Relaxed structures: I4/mmm Y2BiO2(101) on Ia-3 Dy2O3(110)

6 cells of Y2BiO2(101) on 2 of Dy2O3(110), with [13-1] along [1-1-1]; the film is strained by +1.3% and −3.3% in the plane and +0.9% along its normal. The learned potential PET-MAD placed the film on the substrate, for up to three pairs of terminations. DFT then relaxed up to 6 Å on each side of the interface, with the rest of the substrate held and the rest of the film rigid, and the same atoms of each slab alone.

The interface (24 Bi, 80 Dy, 168 O and 48 Y atoms), relaxed in r2SCAN+rVV10:
320
Lattice="9.1537 0 0 3.0512 17.2604 0 0 0 46.08" pbc="T T F"
O 5.145 0.819 6.883
Dy 1.732 5.115 6.926
O 5.414 7.994 6.894
O 2.094 9.449 6.883
Dy 7.834 13.746 6.926
O 11.516 16.624 6.894
O 3.921 5.131 6.965
O 10.023 13.761 6.965
Dy 4.372 2.923 7.128
O 8.72 5.513 7.091
Dy 7.404 7.255 7.144
Dy 10.474 11.553 7.128
O 5.668 14.143 7.091
Dy 4.353 15.885 7.144
O 2.042 3.065 7.215
O 8.145 11.695 7.215
Dy 7.298 1.181 7.304
O 6.482 3.267 7.279
Dy 4.247 9.812 7.304
O 3.431 11.897 7.279
Dy 4.388 6.594 8.508
O 8.396 8.537 8.513
Dy 10.49 15.224 8.508
O 5.345 17.167 8.513
O 2.034 6.392 8.639
O 8.136 15.023 8.639
O 8.664 2.267 8.797
Dy 7.659 4.277 8.763
Dy 10.652 8.612 8.829
O 5.612 10.897 8.797
Dy 4.607 12.907 8.763
Dy 7.601 17.242 8.829
O 6.594 6.322 8.916
O 3.543 14.952 8.916
Dy 1.683 2.012 9.115
Dy 7.786 10.642 9.115
O 6.784 0.093 9.164
O 4.015 2.174 9.155
O 3.733 8.723 9.164
O 10.118 10.804 9.155
Dy 7.825 7.393 10.53
Dy 4.774 16.023 10.53
O 6.587 3.245 10.578
O 4.064 5.603 10.555
O 3.535 11.875 10.578
O 10.166 14.234 10.555
Dy 7.806 1.363 10.741
O 8.679 5.253 10.661
Dy 4.755 9.993 10.741
O 5.628 13.883 10.661
O 2.048 3.466 10.826
Dy 1.725 5.671 10.757
O 8.15 12.096 10.826
Dy 7.827 14.301 10.757
O 0.847 0.788 10.917
O 9.987 7.826 10.9
O 6.949 9.418 10.917
O 6.936 16.456 10.9
Dy 4.392 3.39 10.979
Dy 10.495 12.021 10.979
O 3.904 8.624 12.292
O 10.006 17.254 12.292
Dy 7.431 4.454 12.371
O 6.83 6.708 12.38
Dy 4.38 13.084 12.371
O 3.779 15.338 12.38
O 3.779 1.839 12.523
O 9.881 10.47 12.523
Dy 1.526 2.158 12.611
Dy 4.577 6.473 12.611
Dy 7.628 10.788 12.611
Dy 10.679 15.103 12.611
O 8.427 2.476 12.7
O 5.375 11.106 12.7
O 2.324 6.237 12.843
O 8.427 14.867 12.843
O 5.25 4.321 12.931
Dy 1.722 8.491 12.852
O 11.353 12.951 12.931
Dy 7.825 17.121 12.852
Dy 7.825 0.94 14.239
Dy 4.774 9.57 14.239
O 2.199 3.51 14.315
O 8.301 5.114 14.325
O 8.301 12.14 14.315
O 5.25 13.744 14.325
O 0.997 0.856 14.403
O 7.099 9.486 14.403
Dy 4.38 2.958 14.48
Dy 7.431 7.273 14.48
Dy 10.483 11.589 14.48
Dy 4.38 15.904 14.48
O 5.628 1.086 14.645
O 5.106 7.374 14.635
O 9.629 7.698 14.557
O 2.576 9.716 14.645
O 11.208 16.004 14.635
O 6.577 16.328 14.557
Dy 1.329 5.533 14.721
Dy 7.431 14.163 14.721
O 5.375 4.233 16.029
O 2.324 12.863 16.029
O 8.157 2.113 16.117
Dy 1.329 2.297 16.108
O 5.106 10.743 16.117
Dy 7.431 10.927 16.108
Dy 4.577 0 16.349
Dy 7.628 4.315 16.349
O 2.576 6.612 16.26
Dy 1.526 8.63 16.349
Dy 4.577 12.945 16.349
O 8.679 15.242 16.26
O 3.526 2.018 16.437
O 9.629 10.648 16.437
Dy 4.774 6.334 16.589
O 7.099 6.518 16.58
Dy 10.876 14.964 16.589
O 4.048 15.148 16.58
O 9.881 4.397 16.668
O 6.83 13.028 16.668
Dy 4.774 3.097 17.976
Dy 10.876 11.727 17.976
O 5.628 0.932 18.14
O 0.997 1.256 18.062
O 9.629 7.545 18.052
O 2.576 9.563 18.14
O 7.099 9.887 18.062
O 6.577 16.175 18.052
Dy 7.825 1.357 18.217
Dy 1.722 5.672 18.217
Dy 4.774 9.987 18.217
Dy 7.825 14.302 18.217
O 5.106 7.774 18.294
O 11.208 16.404 18.294
O 6.955 3.516 18.372
O 3.904 5.12 18.382
O 3.904 12.146 18.372
O 10.006 13.75 18.382
Dy 7.431 7.691 18.458
Dy 4.38 16.321 18.458
O 6.942 12.931 19.732
O 3.78 2.405 19.849
O 0.868 4.333 19.798
Dy 10.462 8.763 19.83
O 9.871 11.001 19.837
Dy 4.374 0.152 19.853
O 6.832 6.167 20.032
O 3.775 14.794 19.999
Dy 1.532 2.16 20.069
Dy 4.57 6.453 20.108
Dy 7.624 10.792 20.07
Dy 10.682 15.111 20.081
O 8.429 15.435 20.145
O 2.329 6.793 20.189
O 8.431 1.91 20.327
Dy 7.851 4.16 20.308
O 5.377 10.556 20.282
Dy 4.783 12.832 20.268
O 8.283 8.637 20.436
O 5.231 17.251 20.432
Dy 7.828 13.9 21.681
O 5.262 0.854 21.785
Dy 1.779 5.305 21.793
O 2.13 9.363 21.796
O 10.133 13.757 21.797
O 4.047 5.246 21.94
O 5.216 7.829 21.852
Dy 10.474 11.572 21.941
O 11.353 16.411 21.855
Dy 4.418 3.017 21.965
O 6.605 3.396 22.007
Dy 7.401 7.272 21.977
O 3.541 11.983 21.974
Dy 4.363 15.887 22.045
O 2.098 3.12 22.051
O 8.711 5.434 22.147
Dy 4.324 9.836 22.108
O 8.164 11.684 22.09
O 5.602 14.009 22.094
Dy 7.447 1.19 22.285
O 8.136 15.128 23.406
O 5.332 17.24 23.439
Dy 10.372 15.183 23.541
O 8.727 2.373 23.631
O 5.733 10.881 23.628
Dy 4.586 12.835 23.648
Dy 7.698 4.321 23.703
Dy 4.406 6.818 23.705
O 8.292 8.54 23.703
Dy 7.555 17.209 23.702
Dy 1.698 2.004 23.838
O 6.505 6.19 23.782
O 2.099 6.317 23.901
Dy 10.654 8.64 23.881
O 4.05 2.297 24.033
O 3.627 8.957 24.034
Dy 7.985 10.685 24.013
O 10.117 10.771 23.956
O 3.385 14.6 24.037
O 6.802 0.004 24.155
Y 7.472 7.368 25.534
Y 4.886 10.083 25.516
O 3.531 11.903 25.515
O 8.391 5.31 25.585
O 5.359 7.895 25.551
O 1.906 3.047 25.761
O 10.194 14.771 25.752
O 4.54 0.219 25.892
Y 1.416 5.218 26.039
Y 3.077 14.037 26.239
Y 4.073 2.379 26.257
Y 9.731 16.911 26.338
Bi 7.795 10.61 27.313
Y 2.271 10.854 27.279
Bi 10.232 8.015 27.356
Y 8.968 13.695 27.372
Y 6.418 16.454 27.513
Y 0.806 2.105 27.563
Y 7.409 4.798 27.608
O 6.777 6.895 27.631
Y 4.631 7.554 27.57
O 4.167 9.765 27.561
O 2.856 1.328 27.722
O 10.998 12.926 27.656
O 8.502 15.763 27.746
O 9.536 4.257 27.769
Bi 5.75 13.221 28.027
Bi 6.67 1.926 28.434
Bi 3.916 4.751 28.472
Bi 3.209 16.266 28.458
O 2.607 11.02 29.461
O 9.309 13.878 29.537
O 1.222 2.444 29.625
O 7.858 5.343 29.629
O 5.224 8.191 29.559
O 6.82 16.807 29.596
Y 7.287 7.434 29.829
Y 4.7 10.321 29.757
Y 3.291 1.692 29.945
Y 11.387 13.209 29.893
Y 8.889 16.066 29.943
Y 9.928 4.578 29.968
Y 9.114 1.357 31.118
Y 6.571 4.234 31.118
Y 4.029 7.11 31.118
Y 10.64 9.987 31.118
Y 8.097 12.864 31.118
Y 5.554 15.741 31.118
O 2.037 0.609 31.415
O 8.648 3.485 31.415
O 6.105 6.362 31.415
O 3.562 9.239 31.415
O 10.173 12.116 31.415
O 7.631 14.992 31.415
Bi 5.772 1.155 32.352
Bi 3.229 4.031 32.352
Bi 9.84 6.908 32.352
Bi 7.297 9.785 32.352
Bi 4.755 12.662 32.352
Bi 11.366 15.538 32.352
O 0.351 1.701 33.281
O 6.962 4.577 33.281
O 4.419 7.454 33.281
O 1.876 10.331 33.281
O 8.487 13.208 33.281
O 5.945 16.084 33.281
Y 2.427 0.953 33.578
Y 9.038 3.83 33.578
Y 6.495 6.707 33.578
Y 3.953 9.584 33.578
Y 10.564 12.46 33.578
Y 8.021 15.337 33.578
Y 8.312 0.655 34.831
Y 5.769 3.532 34.831
Y 3.226 6.409 34.831
Y 9.837 9.285 34.831
Y 7.295 12.162 34.831
Y 4.752 15.039 34.831
O 7.837 2.794 35.135
O 5.294 5.67 35.135
O 2.751 8.547 35.135
O 9.362 11.424 35.135
O 6.819 14.301 35.135
O 4.277 17.177 35.135
Bi 4.992 0.512 36.149
Bi 2.45 3.389 36.149
Bi 9.061 6.266 36.149
Bi 6.518 9.142 36.149
Bi 3.975 12.019 36.149
Bi 10.586 14.896 36.149
O 8.688 0.993 37.015
O 6.146 3.87 37.015
O 3.603 6.746 37.015
O 10.214 9.623 37.015
O 7.671 12.5 37.015
O 5.129 15.377 37.015
Y 1.632 0.274 37.303
Y 8.243 3.151 37.303
Y 5.7 6.028 37.303
Y 3.157 8.904 37.303
Y 9.768 11.781 37.303
Y 7.226 14.658 37.303
Y 7.764 0.193 38.787
Y 5.222 3.069 38.787
Y 2.679 5.946 38.787
Y 9.29 8.823 38.787
Y 6.747 11.7 38.787
Y 4.204 14.576 38.787
O 7.209 2.263 39.03
O 4.666 5.139 39.03
O 2.123 8.016 39.03
O 8.735 10.893 39.03
O 6.192 13.77 39.03
O 3.649 16.646 39.03
Bi 4.404 0.004 39.179
Bi 1.861 2.881 39.179
Bi 8.473 5.758 39.179
Bi 5.93 8.634 39.179
Bi 3.387 11.511 39.179
Bi 9.998 14.388 39.179

The strained slab of I4/mmm Y2BiO2(101) alone (24 Bi, 48 O and 48 Y atoms), relaxed in r2SCAN+rVV10:
120
Lattice="9.1537 0 0 3.0512 17.2604 0 0 0 26.88" pbc="T T F"
O 4.528 0.204 6.753
O 1.983 3.078 6.754
O 8.598 5.964 6.755
O 6.064 8.843 6.756
O 3.518 11.715 6.757
O 10.125 14.591 6.756
Y 3.96 2.271 7.219
Y 1.42 5.146 7.219
Y 8.04 8.028 7.226
Y 5.494 10.906 7.224
Y 2.946 13.78 7.223
Y 9.553 16.657 7.22
Y 0.801 2.062 8.445
Y 7.412 4.941 8.443
Y 4.878 7.82 8.444
Y 2.333 10.691 8.444
Y 8.942 13.569 8.447
Y 6.397 16.447 8.447
O 2.849 1.304 8.704
O 9.458 4.178 8.701
O 6.924 7.061 8.706
O 4.377 9.937 8.704
O 10.985 12.807 8.703
O 8.443 15.687 8.703
Bi 6.667 1.89 9.231
Bi 4.123 4.774 9.216
Bi 1.585 7.647 9.226
Bi 8.181 10.53 9.247
Bi 5.64 13.406 9.244
Bi 3.109 16.274 9.244
O 1.195 2.418 10.552
O 7.804 5.293 10.552
O 5.264 8.171 10.553
O 2.72 11.045 10.551
O 9.333 13.927 10.553
O 6.79 16.802 10.553
Y 3.26 1.68 10.931
Y 9.87 4.557 10.928
Y 7.329 7.434 10.933
Y 4.788 10.311 10.931
Y 11.397 13.186 10.93
Y 8.855 16.065 10.931
Y 9.095 1.335 12.1
Y 6.552 4.212 12.1
Y 4.01 7.088 12.1
Y 10.621 9.965 12.1
Y 8.078 12.842 12.1
Y 5.535 15.719 12.1
O 2.018 0.587 12.396
O 8.629 3.463 12.396
O 6.086 6.34 12.396
O 3.543 9.217 12.396
O 10.154 12.094 12.396
O 7.612 14.97 12.396
Bi 5.753 1.133 13.333
Bi 3.21 4.009 13.333
Bi 9.821 6.886 13.333
Bi 7.278 9.763 13.333
Bi 4.736 12.639 13.333
Bi 11.347 15.516 13.333
O 0.332 1.679 14.262
O 6.943 4.555 14.262
O 4.4 7.432 14.262
O 1.857 10.309 14.262
O 8.468 13.186 14.262
O 5.926 16.062 14.262
Y 2.408 0.931 14.559
Y 9.019 3.808 14.559
Y 6.476 6.685 14.559
Y 3.934 9.562 14.559
Y 10.545 12.438 14.559
Y 8.002 15.315 14.559
Y 8.293 0.633 15.813
Y 5.75 3.51 15.813
Y 3.207 6.386 15.813
Y 9.818 9.263 15.813
Y 7.276 12.14 15.813
Y 4.733 15.017 15.813
O 7.817 2.772 16.117
O 5.275 5.648 16.117
O 2.732 8.525 16.117
O 9.343 11.402 16.117
O 6.8 14.279 16.117
O 4.258 17.155 16.117
Bi 4.973 0.49 17.13
Bi 2.431 3.367 17.13
Bi 9.042 6.244 17.13
Bi 6.499 9.12 17.13
Bi 3.956 11.997 17.13
Bi 10.567 14.874 17.13
O 8.669 0.971 17.996
O 6.127 3.848 17.996
O 3.584 6.724 17.996
O 10.195 9.601 17.996
O 7.652 12.478 17.996
O 5.11 15.354 17.996
Y 1.613 0.252 18.285
Y 8.224 3.129 18.285
Y 5.681 6.006 18.285
Y 3.138 8.882 18.285
Y 9.749 11.759 18.285
Y 7.207 14.636 18.285
Y 7.745 0.171 19.769
Y 5.203 3.047 19.769
Y 2.66 5.924 19.769
Y 9.271 8.801 19.769
Y 6.728 11.678 19.769
Y 4.185 14.554 19.769
O 7.19 2.24 20.012
O 4.647 5.117 20.012
O 2.104 7.994 20.012
O 8.716 10.871 20.012
O 6.173 13.748 20.012
O 3.63 16.624 20.012
Bi 1.842 2.859 20.16
Bi 8.454 5.736 20.16
Bi 5.911 8.612 20.16
Bi 3.368 11.489 20.16
Bi 9.979 14.366 20.16
Bi 7.436 17.242 20.16
